Relaxed crystal structures

Ta8Nb8C6F (P3m1), no spin, relaxed in r2SCAN:
{"group": "P3m1", "cell": {"a": 6.22, "c": 9.955}, "sites": [["Ta", "1a", 0, 0, 0], ["Ta", "3d", 0.5065, 0.4935, 0.9937], ["Ta", "1a", 0, 0, 0.5009], ["Ta", "3d", 0.5014, 0.4986, 0.4974], ["Nb", "1c", "2/3", "1/3", 0.2428], ["Nb", "3d", 0.1608, 0.8392, 0.2489], ["Nb", "1c", "2/3", "1/3", 0.7419], ["Nb", "3d", 0.1653, 0.8347, 0.7456], ["C", "3d", 0.8338, 0.1662, 0.3753], ["C", "3d", 0.8333, 0.1667, 0.8705], ["F", "1b", "1/3", "2/3", 0.1217]]}

Ta4Nb4C3 (P3m1), no spin, relaxed in r2SCAN:
{"group": "P3m1", "cell": {"a": 6.183, "c": 4.971}, "sites": [["Ta", "1a", 0, 0, 0], ["Ta", "3d", 0.5018, 0.4982, 1.0027], ["Nb", "1c", "2/3", "1/3", 0.496], ["Nb", "3d", 0.1647, 0.8353, 0.4929], ["C", "3d", 0.8335, 0.1665, 0.7511]]}

TaNbN (P3m1), relaxed in r2SCAN:
{"group": "P3m1", "cell": {"a": 3.098, "c": 4.875}, "sites": [["Ta", "1a", 0, 0, 0], ["Nb", "1b", "1/3", "2/3", 0.4932], ["N", "1c", "2/3", "1/3", 0.7514]]}

TaNbC (P3m1), relaxed in revTPSS:
{"group": "P3m1", "cell": {"a": 3.108, "c": 4.95}, "sites": [["Ta", "1a", 0, 0, 0], ["Nb", "1b", "1/3", "2/3", 0.496], ["C", "1c", "2/3", "1/3", 0.7509]]}
